Relaxed structures from a DFT study of gaseous GeMeBr2; name: dibromo(methyl)germanium

They can include metastable forms and fragments. An ion may have rearranged or come apart. Learned potentials proposed many of the starting structures.

The neutral form of GeMeBr2 (2 Br, 1 C, 1 Ge and 3 H atoms, doublet), relaxed in ωB97X-D3(BJ):
7
pbc="F F F"
Ge -0.65 -0.678 0.609
C 0.716 0.622 0.082
H 0.511 1.578 0.563
H 1.7 0.253 0.371
H 0.661 0.73 -1.002
Br -2.693 0.133 -0.087
Br -0.245 -2.638 -0.536

The cation of GeMeBr2 (2 Br, 1 C, 1 Ge and 3 H atoms, charge +1, singlet), relaxed in ωB97X-D3(BJ):
7
pbc="F F F"
Ge -0.672 -0.607 -0.004
C 0.755 0.661 0.024
H 0.513 1.438 0.751
H 1.685 0.15 0.272
H 0.817 1.105 -0.974
Br -2.775 0.026 0.035
Br -0.323 -2.773 -0.105

The anion of GeMeBr2 (2 Br, 1 C, 1 Ge and 3 H atoms, charge -1, singlet), relaxed in ωB97X-D3(BJ):
7
pbc="F F F"
Ge -0.661 -0.754 0.893
C 0.637 0.581 0.139
H 0.43 1.567 0.571
H 1.656 0.281 0.405
H 0.552 0.641 -0.947
Br -2.592 0.206 -0.334
Br -0.021 -2.522 -0.726
